Relaxed structures from a DFT study of these cases:
- a 2-atom Sb cluster on TiN(111), with a full layer of NH in the places of the next N
- a single Sb adatom on TiN(111), with a full layer of NH in the places of the next N
- a 3-atom Sb cluster on TiN(111), with a full layer of NH in the places of the next N
- a 4-atom Sb cluster on TiN(111), with a full layer of NH in the places of the next N
- a 5-atom Sb cluster on TiN(111), with a full layer of NH in the places of the next N
- a 6-atom Sb cluster on TiN(111), with a full layer of NH in the places of the next N

They can include metastable forms and reference structures, such as a clean host or a free molecule. Learned potentials proposed many of the starting structures, and made any amorphous part.

A slab (H12N48O12Sb3Ti48, net moment 1.4 μB), relaxed in RPBE with the first 48 atoms held:
123
Lattice="10.3475 0 0 -5.1737 8.9612 0 0 0 28.9" pbc="T T F"
O 1.725 0 2
O 6.898 0 2
O -0.862 1.494 2
O 4.311 1.494 2
O 1.725 2.987 2
O 6.898 2.987 2
O -0.862 4.481 2
O 4.311 4.481 2
O -3.449 5.974 2
O 1.725 5.974 2
O -0.862 7.468 2
O 4.311 7.468 2
Ti 3.449 0 2.95
Ti 8.623 0 2.95
Ti 0.862 1.494 2.95
Ti 6.036 1.494 2.95
Ti -1.725 2.987 2.95
Ti 3.449 2.987 2.95
Ti 0.862 4.481 2.95
Ti 6.036 4.481 2.95
Ti -1.725 5.974 2.95
Ti 3.449 5.974 2.95
Ti -4.312 7.468 2.95
Ti 0.862 7.468 2.95
N 0 0 4.17
N 5.174 0 4.17
N 2.587 1.494 4.17
N 7.761 1.494 4.17
N 0 2.987 4.17
N 5.174 2.987 4.17
N -2.587 4.481 4.17
N 2.587 4.481 4.17
N 0 5.974 4.17
N 5.174 5.974 4.17
N -2.587 7.468 4.17
N 2.587 7.468 4.17
Ti 1.725 0 5.389
Ti 6.898 0 5.389
Ti -0.862 1.494 5.389
Ti 4.311 1.494 5.389
Ti 1.725 2.987 5.389
Ti 6.898 2.987 5.389
Ti -0.862 4.481 5.389
Ti 4.311 4.481 5.389
Ti -3.449 5.974 5.389
Ti 1.725 5.974 5.389
Ti -0.862 7.468 5.389
Ti 4.311 7.468 5.389
N 3.449 0.001 6.639
N 8.622 0 6.639
N 0.863 1.494 6.639
N 6.036 1.494 6.64
N -1.724 2.987 6.64
N 3.449 2.988 6.64
N 0.862 4.481 6.64
N 6.036 4.48 6.639
N -1.724 5.974 6.639
N 3.449 5.974 6.639
N -4.311 7.468 6.636
N 0.862 7.468 6.64
Ti 5.172 0.001 7.88
Ti 2.589 1.497 7.878
Ti 7.761 1.492 7.88
Ti 0.001 2.986 7.88
Ti 5.175 2.989 7.88
Ti -2.585 4.478 7.878
Ti 2.587 4.482 7.88
Ti -0.002 5.974 7.88
Ti 5.175 5.975 7.873
Ti -2.588 7.468 7.873
Ti 2.583 7.468 7.878
Ti -5.173 8.96 7.873
N 1.725 0.001 9.116
N 6.898 0 9.123
N -0.863 1.495 9.12
N 4.311 1.494 9.123
N 1.725 2.987 9.123
N 6.898 2.987 9.123
N -0.862 4.481 9.123
N 4.311 4.479 9.12
N -3.449 5.974 9.115
N 1.725 5.974 9.123
N -0.861 7.468 9.12
N 4.311 7.468 9.115
Ti 8.628 0.002 10.374
Ti 0.859 1.49 10.374
Ti 6.036 1.494 10.377
Ti -1.729 2.996 10.386
Ti 3.445 2.979 10.386
Ti 0.862 4.481 10.379
Ti 6.032 4.485 10.374
Ti -1.726 5.979 10.373
Ti 3.454 5.973 10.374
Ti -4.311 7.468 10.368
Ti 0.872 7.468 10.386
Ti -1.726 8.956 10.374
N 0.001 -0.001 11.464
N 5.175 -0.001 11.467
N 2.584 1.489 11.467
N 7.761 1.495 11.467
N -0.001 2.988 11.467
N 5.172 2.986 11.467
N -2.59 4.486 11.467
N 2.587 4.479 11.467
N 0.002 5.975 11.467
N 5.174 5.975 11.464
N -2.588 7.468 11.464
N 2.592 7.468 11.467
H 2.55 1.43 12.489
H 7.774 1.48 12.488
H 0.005 2.968 12.488
H 5.179 3.006 12.488
H -2.624 4.545 12.489
H 2.601 4.495 12.488
H -0.019 5.98 12.488
H 5.197 6.014 12.488
H -2.634 7.467 12.488
H 2.66 7.468 12.489
H -5.151 8.921 12.488
H -0.018 8.957 12.488
Sb 6.84 6.062 15.46
Sb 4.418 7.473 15.461
Sb -3.497 8.864 15.461

A slab (H12N48O12Sb3Ti48, net moment 1.3 μB), relaxed in PBEsol with the first 48 atoms held:
123
Lattice="10.3475 0 0 -5.1737 8.9612 0 0 0 28.9" pbc="T T F"
O 1.725 0 2
O 6.898 0 2
O -0.862 1.494 2
O 4.311 1.494 2
O 1.725 2.987 2
O 6.898 2.987 2
O -0.862 4.481 2
O 4.311 4.481 2
O -3.449 5.974 2
O 1.725 5.974 2
O -0.862 7.468 2
O 4.311 7.468 2
Ti 3.449 0 2.95
Ti 8.623 0 2.95
Ti 0.862 1.494 2.95
Ti 6.036 1.494 2.95
Ti -1.725 2.987 2.95
Ti 3.449 2.987 2.95
Ti 0.862 4.481 2.95
Ti 6.036 4.481 2.95
Ti -1.725 5.974 2.95
Ti 3.449 5.974 2.95
Ti -4.312 7.468 2.95
Ti 0.862 7.468 2.95
N 0 0 4.17
N 5.174 0 4.17
N 2.587 1.494 4.17
N 7.761 1.494 4.17
N 0 2.987 4.17
N 5.174 2.987 4.17
N -2.587 4.481 4.17
N 2.587 4.481 4.17
N 0 5.974 4.17
N 5.174 5.974 4.17
N -2.587 7.468 4.17
N 2.587 7.468 4.17
Ti 1.725 0 5.389
Ti 6.898 0 5.389
Ti -0.862 1.494 5.389
Ti 4.311 1.494 5.389
Ti 1.725 2.987 5.389
Ti 6.898 2.987 5.389
Ti -0.862 4.481 5.389
Ti 4.311 4.481 5.389
Ti -3.449 5.974 5.389
Ti 1.725 5.974 5.389
Ti -0.862 7.468 5.389
Ti 4.311 7.468 5.389
N 3.449 0.001 6.591
N 8.622 0 6.591
N 0.863 1.494 6.591
N 6.036 1.494 6.593
N -1.724 2.986 6.593
N 3.45 2.988 6.593
N 0.862 4.481 6.593
N 6.037 4.48 6.591
N -1.724 5.973 6.591
N 3.448 5.975 6.591
N -4.311 7.468 6.589
N 0.861 7.468 6.593
Ti 0 -0.001 7.792
Ti 5.172 0.001 7.8
Ti 2.589 1.498 7.798
Ti 7.761 1.492 7.8
Ti 0.001 2.987 7.8
Ti 5.175 2.988 7.8
Ti -2.585 4.477 7.798
Ti 2.587 4.482 7.8
Ti -0.001 5.973 7.8
Ti 5.174 5.975 7.792
Ti -2.588 7.468 7.792
Ti 2.582 7.468 7.798
N 1.725 0.002 9.005
N 6.899 0 9.015
N -0.864 1.497 9.011
N 4.311 1.493 9.015
N 1.724 2.987 9.015
N 6.898 2.988 9.015
N -0.862 4.481 9.015
N 4.309 4.477 9.011
N -3.448 5.973 9.005
N 1.725 5.974 9.015
N -0.858 7.468 9.011
N 4.31 7.468 9.005
Ti 8.63 0.001 10.234
Ti 0.858 1.488 10.233
Ti 6.036 1.494 10.238
Ti -1.73 2.997 10.247
Ti 3.444 2.977 10.248
Ti 0.863 4.481 10.239
Ti 6.032 4.486 10.233
Ti -1.727 5.98 10.233
Ti 3.456 5.974 10.233
Ti -4.311 7.468 10.227
Ti 0.874 7.468 10.247
Ti -1.727 8.955 10.234
N 5.174 -0.001 11.301
N 2.583 1.486 11.301
N 7.761 1.495 11.301
N -0.001 2.987 11.301
N 5.173 2.987 11.301
N -2.591 4.488 11.301
N 2.587 4.48 11.301
N 0.001 5.975 11.301
N 5.175 5.977 11.293
N -2.589 7.468 11.293
N 2.595 7.468 11.301
N -5.172 8.959 11.293
H 2.532 1.397 12.327
H 7.781 1.472 12.325
H 0.008 2.958 12.325
H 5.183 3.016 12.325
H 2.609 4.503 12.325
H -2.643 4.577 12.327
H -0.03 5.982 12.325
H 5.203 6.025 12.329
H -2.646 7.467 12.329
H 2.698 7.468 12.327
H -5.144 8.91 12.329
H -0.029 8.955 12.325
Sb 6.829 6.083 14.731
Sb 4.441 7.472 14.731
Sb -3.51 8.845 14.731

A slab (H12N48O12Sb3Ti48, net moment 1.3 μB), relaxed in RPBE with the first 48 atoms held:
123
Lattice="10.3475 0 0 -5.1737 8.9612 0 0 0 28.9" pbc="T T F"
O 1.725 0 2
O 6.898 0 2
O -0.862 1.494 2
O 4.311 1.494 2
O 1.725 2.987 2
O 6.898 2.987 2
O -0.862 4.481 2
O 4.311 4.481 2
O -3.449 5.974 2
O 1.725 5.974 2
O -0.862 7.468 2
O 4.311 7.468 2
Ti 3.449 0 2.95
Ti 8.623 0 2.95
Ti 0.862 1.494 2.95
Ti 6.036 1.494 2.95
Ti -1.725 2.987 2.95
Ti 3.449 2.987 2.95
Ti 0.862 4.481 2.95
Ti 6.036 4.481 2.95
Ti -1.725 5.974 2.95
Ti 3.449 5.974 2.95
Ti -4.312 7.468 2.95
Ti 0.862 7.468 2.95
N 0 0 4.17
N 5.174 0 4.17
N 2.587 1.494 4.17
N 7.761 1.494 4.17
N 0 2.987 4.17
N 5.174 2.987 4.17
N -2.587 4.481 4.17
N 2.587 4.481 4.17
N 0 5.974 4.17
N 5.174 5.974 4.17
N -2.587 7.468 4.17
N 2.587 7.468 4.17
Ti 1.725 0 5.389
Ti 6.898 0 5.389
Ti -0.862 1.494 5.389
Ti 4.311 1.494 5.389
Ti 1.725 2.987 5.389
Ti 6.898 2.987 5.389
Ti -0.862 4.481 5.389
Ti 4.311 4.481 5.389
Ti -3.449 5.974 5.389
Ti 1.725 5.974 5.389
Ti -0.862 7.468 5.389
Ti 4.311 7.468 5.389
N 3.449 0 6.639
N 8.623 0.001 6.639
N 0.862 1.494 6.639
N 6.036 1.494 6.639
N -1.725 2.988 6.639
N 3.449 2.987 6.639
N 0.862 4.48 6.639
N 6.036 4.481 6.639
N -1.725 5.974 6.639
N 3.449 5.974 6.639
N -4.312 7.468 6.639
N 0.862 7.468 6.638
Ti -0.001 0 7.881
Ti 5.173 0.001 7.878
Ti 2.586 1.493 7.88
Ti 7.761 1.494 7.88
Ti 0 2.988 7.881
Ti 5.174 2.987 7.88
Ti -2.587 4.481 7.881
Ti 2.587 4.481 7.88
Ti 0 5.975 7.878
Ti 5.173 5.974 7.88
Ti -2.588 7.468 7.879
Ti 2.587 7.468 7.878
N 1.725 0 9.123
N 6.899 0.001 9.119
N -0.862 1.494 9.123
N 4.311 1.495 9.12
N 1.724 2.987 9.122
N 6.898 2.987 9.123
N -0.863 4.48 9.122
N 4.311 4.481 9.122
N -3.45 5.974 9.122
N 1.724 5.974 9.12
N -0.863 7.468 9.119
N 4.312 7.468 9.122
Ti 3.452 0.001 10.373
Ti 0.863 1.494 10.377
Ti 6.033 1.491 10.374
Ti 3.447 2.99 10.376
Ti 8.62 2.984 10.378
Ti 0.86 4.482 10.375
Ti 6.035 4.48 10.377
Ti -1.724 5.973 10.375
Ti 3.449 5.977 10.375
Ti -4.308 7.468 10.378
Ti 0.862 7.469 10.368
Ti 3.449 8.96 10.375
N 0 0 11.469
N 5.173 0 11.466
N 2.587 1.494 11.469
N 7.758 1.493 11.468
N 0 2.987 11.469
N 5.172 2.987 11.469
N -2.587 4.481 11.469
N 2.586 4.482 11.469
N 0 5.975 11.465
N 5.173 5.975 11.469
N -2.585 7.469 11.468
N 2.586 7.468 11.465
H 2.594 1.487 12.489
H 7.745 1.477 12.49
H -0.003 2.993 12.49
H 5.176 2.978 12.489
H -2.579 4.487 12.49
H 2.58 4.492 12.489
H 0.012 5.994 12.486
H 5.17 5.98 12.49
H -2.566 7.474 12.489
H 2.563 7.467 12.486
H 0.011 8.942 12.486
H 5.164 8.958 12.49
Sb -0.469 7.096 15.702
Sb 2.064 8.47 15.724
Sb 0.492 8.31 17.977

A slab (H12N48O12Sb3Ti48, net moment 1.4 μB), relaxed in PBEsol with the first 48 atoms held:
123
Lattice="10.3475 0 0 -5.1737 8.9612 0 0 0 28.9" pbc="T T F"
O 1.725 0 2
O 6.898 0 2
O -0.862 1.494 2
O 4.311 1.494 2
O 1.725 2.987 2
O 6.898 2.987 2
O -0.862 4.481 2
O 4.311 4.481 2
O -3.449 5.974 2
O 1.725 5.974 2
O -0.862 7.468 2
O 4.311 7.468 2
Ti 3.449 0 2.95
Ti 8.623 0 2.95
Ti 0.862 1.494 2.95
Ti 6.036 1.494 2.95
Ti -1.725 2.987 2.95
Ti 3.449 2.987 2.95
Ti 0.862 4.481 2.95
Ti 6.036 4.481 2.95
Ti -1.725 5.974 2.95
Ti 3.449 5.974 2.95
Ti -4.312 7.468 2.95
Ti 0.862 7.468 2.95
N 0 0 4.17
N 5.174 0 4.17
N 2.587 1.494 4.17
N 7.761 1.494 4.17
N 0 2.987 4.17
N 5.174 2.987 4.17
N -2.587 4.481 4.17
N 2.587 4.481 4.17
N 0 5.974 4.17
N 5.174 5.974 4.17
N -2.587 7.468 4.17
N 2.587 7.468 4.17
Ti 1.725 0 5.389
Ti 6.898 0 5.389
Ti -0.862 1.494 5.389
Ti 4.311 1.494 5.389
Ti 1.725 2.987 5.389
Ti 6.898 2.987 5.389
Ti -0.862 4.481 5.389
Ti 4.311 4.481 5.389
Ti -3.449 5.974 5.389
Ti 1.725 5.974 5.389
Ti -0.862 7.468 5.389
Ti 4.311 7.468 5.389
N 3.448 0 6.591
N 8.623 0 6.591
N 0.862 1.494 6.592
N 6.036 1.494 6.591
N -1.724 2.988 6.592
N 3.449 2.987 6.592
N 0.863 4.48 6.591
N 6.036 4.481 6.592
N -1.725 5.974 6.591
N 3.45 5.974 6.592
N -4.312 7.468 6.592
N 0.863 7.467 6.59
Ti 5.174 0 7.792
Ti 10.346 0 7.8
Ti 2.586 1.494 7.799
Ti 7.762 1.495 7.798
Ti 0 2.987 7.801
Ti 5.174 2.988 7.799
Ti -2.586 4.482 7.8
Ti 2.588 4.479 7.8
Ti 0 5.974 7.795
Ti 5.174 5.974 7.801
Ti -2.589 7.468 7.798
Ti 2.588 7.467 7.795
N 1.724 0 9.013
N 6.899 0 9.006
N -0.862 1.494 9.015
N 4.311 1.495 9.009
N 1.724 2.987 9.015
N 6.899 2.988 9.013
N -0.863 4.48 9.014
N 4.312 4.481 9.015
N -3.449 5.974 9.015
N 1.725 5.973 9.009
N -0.863 7.467 9.006
N 4.313 7.468 9.014
Ti 3.454 0 10.228
Ti 0.864 1.494 10.239
Ti 6.034 1.49 10.228
Ti 3.448 2.99 10.238
Ti 8.62 2.982 10.239
Ti 0.859 4.483 10.235
Ti 6.035 4.48 10.239
Ti -1.722 5.973 10.236
Ti 3.448 5.978 10.235
Ti -4.305 7.468 10.239
Ti 0.862 7.469 10.226
Ti 3.449 8.959 10.236
N 0.001 0 11.303
N 5.173 0.002 11.288
N 2.589 1.493 11.301
N 7.756 1.491 11.3
N -0.001 2.987 11.302
N 5.173 2.986 11.301
N -2.587 4.48 11.303
N 2.585 4.483 11.302
N 0.001 5.976 11.296
N 5.174 5.975 11.302
N -2.582 7.47 11.3
N 2.585 7.468 11.296
H 2.616 1.459 12.324
H 7.706 1.456 12.327
H 5.19 2.945 12.324
H -0.005 2.998 12.326
H -2.572 4.492 12.327
H 2.576 4.501 12.325
H 0.013 6.024 12.326
H 5.166 5.984 12.326
H -2.529 7.496 12.327
H 2.538 7.48 12.326
H 0.023 8.922 12.321
H 5.156 8.954 12.327
Sb -0.721 7.389 14.703
Sb 1.72 8.782 14.699
Sb 0.346 8.359 17.02

A slab (H12N48O12Sb4Ti48, net moment 0.1 μB), relaxed in r2SCAN+rVV10 with the first 48 atoms held:
124
Lattice="10.3475 0 0 -5.1737 8.9612 0 0 0 28.9" pbc="T T F"
O 1.725 0 2
O 6.898 0 2
O -0.862 1.494 2
O 4.311 1.494 2
O 1.725 2.987 2
O 6.898 2.987 2
O -0.862 4.481 2
O 4.311 4.481 2
O -3.449 5.974 2
O 1.725 5.974 2
O -0.862 7.468 2
O 4.311 7.468 2
Ti 3.449 0 2.95
Ti 8.623 0 2.95
Ti 0.862 1.494 2.95
Ti 6.036 1.494 2.95
Ti -1.725 2.987 2.95
Ti 3.449 2.987 2.95
Ti 0.862 4.481 2.95
Ti 6.036 4.481 2.95
Ti -1.725 5.974 2.95
Ti 3.449 5.974 2.95
Ti -4.312 7.468 2.95
Ti 0.862 7.468 2.95
N 0 0 4.17
N 5.174 0 4.17
N 2.587 1.494 4.17
N 7.761 1.494 4.17
N 0 2.987 4.17
N 5.174 2.987 4.17
N -2.587 4.481 4.17
N 2.587 4.481 4.17
N 0 5.974 4.17
N 5.174 5.974 4.17
N -2.587 7.468 4.17
N 2.587 7.468 4.17
Ti 1.725 0 5.389
Ti 6.898 0 5.389
Ti -0.862 1.494 5.389
Ti 4.311 1.494 5.389
Ti 1.725 2.987 5.389
Ti 6.898 2.987 5.389
Ti -0.862 4.481 5.389
Ti 4.311 4.481 5.389
Ti -3.449 5.974 5.389
Ti 1.725 5.974 5.389
Ti -0.862 7.468 5.389
Ti 4.311 7.468 5.389
N 3.449 0 6.605
N 8.622 0 6.602
N 0.863 1.494 6.603
N 6.035 1.493 6.606
N -1.725 2.988 6.606
N 3.449 2.988 6.606
N 0.863 4.482 6.607
N 6.036 4.48 6.607
N -1.724 5.974 6.607
N 3.45 5.974 6.606
N -4.311 7.467 6.603
N 0.861 7.469 6.606
Ti 0 0 7.809
Ti 5.17 -0.001 7.822
Ti 2.586 1.496 7.817
Ti 7.76 1.492 7.814
Ti 0.002 2.989 7.815
Ti 5.172 2.987 7.82
Ti -2.587 4.48 7.823
Ti 2.588 4.482 7.823
Ti 0 5.977 7.82
Ti 5.176 5.973 7.818
Ti -2.588 7.466 7.819
Ti 2.585 7.47 7.815
N 1.726 0 9.036
N 6.897 -0.001 9.042
N -0.864 1.496 9.035
N 4.312 1.495 9.047
N 1.726 2.989 9.044
N 6.897 2.99 9.045
N -0.864 4.484 9.046
N 4.311 4.477 9.048
N -3.448 5.972 9.047
N 1.723 5.974 9.046
N -0.86 7.467 9.049
N 4.31 7.467 9.035
Ti 3.452 0 10.285
Ti 8.629 0 10.272
Ti 0.86 1.49 10.27
Ti 6.045 1.494 10.286
Ti -1.724 2.985 10.29
Ti 3.445 2.979 10.297
Ti 0.857 4.473 10.29
Ti 6.029 4.489 10.296
Ti -1.729 5.984 10.296
Ti 3.448 5.974 10.284
Ti -4.313 7.47 10.273
Ti 0.871 7.467 10.296
N -0.001 0 11.326
N 5.178 0.002 11.345
N 2.583 1.488 11.343
N 7.765 1.494 11.331
N -0.003 2.984 11.331
N 5.175 2.986 11.347
N -2.587 4.48 11.346
N 2.585 4.48 11.346
N 0 5.974 11.348
N 5.17 5.979 11.336
N -2.59 7.474 11.341
N 2.593 7.469 11.339
H -5.161 8.958 12.349
H 5.185 0.01 12.362
H 2.508 1.428 12.36
H 7.812 1.432 12.355
H 0.002 2.92 12.357
H 5.182 2.966 12.362
H -2.576 4.464 12.362
H 2.589 4.495 12.362
H 0.005 5.968 12.364
H 5.132 6.054 12.358
H -2.649 7.545 12.36
H 2.672 7.522 12.357
Sb 8.087 0.436 14.912
Sb 0.001 2.052 14.901
Sb 4.547 7.155 14.859
Sb -3.539 8.771 14.86

A slab (H12N48O12Sb4Ti48, net moment 0.6 μB), relaxed in r2SCAN+rVV10 with the first 48 atoms held:
124
Lattice="10.3475 0 0 -5.1737 8.9612 0 0 0 28.9" pbc="T T F"
O 1.725 0 2
O 6.898 0 2
O -0.862 1.494 2
O 4.311 1.494 2
O 1.725 2.987 2
O 6.898 2.987 2
O -0.862 4.481 2
O 4.311 4.481 2
O -3.449 5.974 2
O 1.725 5.974 2
O -0.862 7.468 2
O 4.311 7.468 2
Ti 3.449 0 2.95
Ti 8.623 0 2.95
Ti 0.862 1.494 2.95
Ti 6.036 1.494 2.95
Ti -1.725 2.987 2.95
Ti 3.449 2.987 2.95
Ti 0.862 4.481 2.95
Ti 6.036 4.481 2.95
Ti -1.725 5.974 2.95
Ti 3.449 5.974 2.95
Ti -4.312 7.468 2.95
Ti 0.862 7.468 2.95
N 0 0 4.17
N 5.174 0 4.17
N 2.587 1.494 4.17
N 7.761 1.494 4.17
N 0 2.987 4.17
N 5.174 2.987 4.17
N -2.587 4.481 4.17
N 2.587 4.481 4.17
N 0 5.974 4.17
N 5.174 5.974 4.17
N -2.587 7.468 4.17
N 2.587 7.468 4.17
Ti 1.725 0 5.389
Ti 6.898 0 5.389
Ti -0.862 1.494 5.389
Ti 4.311 1.494 5.389
Ti 1.725 2.987 5.389
Ti 6.898 2.987 5.389
Ti -0.862 4.481 5.389
Ti 4.311 4.481 5.389
Ti -3.449 5.974 5.389
Ti 1.725 5.974 5.389
Ti -0.862 7.468 5.389
Ti 4.311 7.468 5.389
N 3.451 0.001 6.606
N 8.623 -0.001 6.607
N 0.862 1.494 6.606
N 6.037 1.492 6.605
N -1.725 2.986 6.606
N 3.448 2.987 6.604
N 0.861 4.481 6.606
N 6.037 4.481 6.602
N -1.724 5.975 6.606
N 3.448 5.975 6.604
N -4.31 7.469 6.605
N 0.862 7.468 6.607
Ti 0.001 0 7.821
Ti 5.175 0 7.822
Ti 2.586 1.492 7.818
Ti 7.762 1.488 7.821
Ti -0.001 2.987 7.821
Ti 5.176 2.988 7.809
Ti -2.587 4.48 7.814
Ti 2.582 4.482 7.814
Ti -0.001 5.973 7.822
Ti 5.174 5.974 7.81
Ti -2.584 7.473 7.819
Ti 2.587 7.467 7.822
N 1.726 0.001 9.048
N -0.862 1.495 9.05
N 4.311 1.49 9.04
N 1.722 2.987 9.043
N 6.9 2.986 9.039
N -0.861 4.481 9.047
N 4.31 4.482 9.031
N -3.447 5.975 9.035
N 1.724 5.975 9.048
N -0.862 7.468 9.049
N 4.31 7.47 9.043
N 6.899 0 9.05
Ti 8.618 0.005 10.299
Ti 0.866 1.491 10.292
Ti 6.032 1.5 10.282
Ti -1.724 2.994 10.291
Ti 3.452 2.986 10.262
Ti 0.873 4.482 10.294
Ti 6.034 4.479 10.276
Ti -1.725 5.971 10.285
Ti 3.454 5.974 10.28
Ti 0.864 7.473 10.294
Ti 6.032 7.462 10.275
Ti -1.733 8.956 10.302
N 5.171 0.005 11.349
N 2.59 1.497 11.343
N 7.759 1.499 11.345
N 0.003 2.988 11.348
N 5.171 2.991 11.322
N 2.593 4.478 11.333
N 7.758 4.483 11.335
N 0.001 5.975 11.347
N 5.174 5.968 11.325
N -2.592 7.461 11.343
N 2.589 7.467 11.346
N 5.173 8.958 11.345
H 5.12 3.015 12.347
H 5.169 0.036 12.365
H 7.722 1.548 12.362
H 2.639 1.571 12.36
H -0.001 2.986 12.365
H 2.68 4.439 12.351
H 7.672 4.514 12.356
H -0.014 5.971 12.363
H 5.228 5.952 12.351
H -2.641 7.396 12.362
H 2.624 7.412 12.364
H 5.186 8.936 12.361
Sb 6.569 3.129 14.822
Sb 3.863 5.862 14.847
Sb 3.793 3.09 14.922
Sb 6.643 5.9 14.893

A slab (H12N48O12Sb4Ti48), relaxed in r2SCAN+rVV10 with the first 48 atoms held:
124
Lattice="10.3475 0 0 -5.1737 8.9612 0 0 0 28.9" pbc="T T F"
O 1.725 0 2
O 6.898 0 2
O -0.862 1.494 2
O 4.311 1.494 2
O 1.725 2.987 2
O 6.898 2.987 2
O -0.862 4.481 2
O 4.311 4.481 2
O -3.449 5.974 2
O 1.725 5.974 2
O -0.862 7.468 2
O 4.311 7.468 2
Ti 3.449 0 2.95
Ti 8.623 0 2.95
Ti 0.862 1.494 2.95
Ti 6.036 1.494 2.95
Ti -1.725 2.987 2.95
Ti 3.449 2.987 2.95
Ti 0.862 4.481 2.95
Ti 6.036 4.481 2.95
Ti -1.725 5.974 2.95
Ti 3.449 5.974 2.95
Ti -4.312 7.468 2.95
Ti 0.862 7.468 2.95
N 0 0 4.17
N 5.174 0 4.17
N 2.587 1.494 4.17
N 7.761 1.494 4.17
N 0 2.987 4.17
N 5.174 2.987 4.17
N -2.587 4.481 4.17
N 2.587 4.481 4.17
N 0 5.974 4.17
N 5.174 5.974 4.17
N -2.587 7.468 4.17
N 2.587 7.468 4.17
Ti 1.725 0 5.389
Ti 6.898 0 5.389
Ti -0.862 1.494 5.389
Ti 4.311 1.494 5.389
Ti 1.725 2.987 5.389
Ti 6.898 2.987 5.389
Ti -0.862 4.481 5.389
Ti 4.311 4.481 5.389
Ti -3.449 5.974 5.389
Ti 1.725 5.974 5.389
Ti -0.862 7.468 5.389
Ti 4.311 7.468 5.389
N 3.449 0 6.604
N 8.623 0 6.604
N 0.862 1.493 6.604
N 6.036 1.494 6.604
N -1.725 2.987 6.604
N 3.448 2.987 6.604
N 0.862 4.481 6.604
N 6.036 4.48 6.604
N -1.724 5.974 6.604
N 3.449 5.974 6.604
N -4.311 7.467 6.604
N 0.863 7.468 6.604
Ti 0.001 -0.001 7.821
Ti 5.173 0 7.821
Ti 2.587 1.493 7.821
Ti 7.76 1.493 7.822
Ti 0 2.987 7.822
Ti 5.173 2.987 7.821
Ti -2.587 4.481 7.822
Ti 2.587 4.481 7.821
Ti 0 5.975 7.821
Ti 5.173 5.974 7.821
Ti -2.587 7.468 7.821
Ti 2.587 7.467 7.821
N 1.725 0 9.046
N 6.898 0 9.044
N -0.861 1.493 9.044
N 4.311 1.493 9.046
N 1.726 2.987 9.044
N 6.898 2.987 9.044
N -0.862 4.482 9.044
N 4.311 4.481 9.045
N -3.449 5.975 9.044
N 1.726 5.975 9.045
N -0.862 7.469 9.046
N 4.311 7.467 9.045
Ti 3.45 0.001 10.277
Ti 8.625 0.001 10.273
Ti 0.862 1.493 10.276
Ti 6.036 1.496 10.276
Ti -1.724 2.988 10.277
Ti 3.447 2.988 10.274
Ti 0.863 4.483 10.273
Ti 6.036 4.481 10.273
Ti -1.723 5.975 10.276
Ti 3.45 5.975 10.278
Ti -4.309 7.466 10.273
Ti 0.865 7.471 10.274
N 5.175 0.002 11.348
N 2.586 1.494 11.348
N 7.761 1.494 11.339
N 0.001 2.988 11.339
N 5.173 2.988 11.345
N -2.586 4.481 11.339
N 2.586 4.481 11.348
N 0.001 5.976 11.345
N 5.175 5.974 11.348
N -2.586 7.467 11.348
N 2.588 7.47 11.348
N -5.173 8.96 11.345
H 5.179 0.003 12.363
H 2.581 1.497 12.363
H 7.761 1.473 12.355
H 0.016 2.997 12.355
H 5.154 2.99 12.36
H 2.577 4.477 12.363
H 7.743 4.487 12.355
H 0.013 5.99 12.36
H 5.181 5.967 12.363
H -2.587 7.46 12.363
H 2.589 7.478 12.363
H 5.181 8.938 12.36
Sb -0.849 1.604 14.836
Sb 6.993 2.905 14.849
Sb -0.975 4.424 14.844
Sb -1.717 2.972 17.162
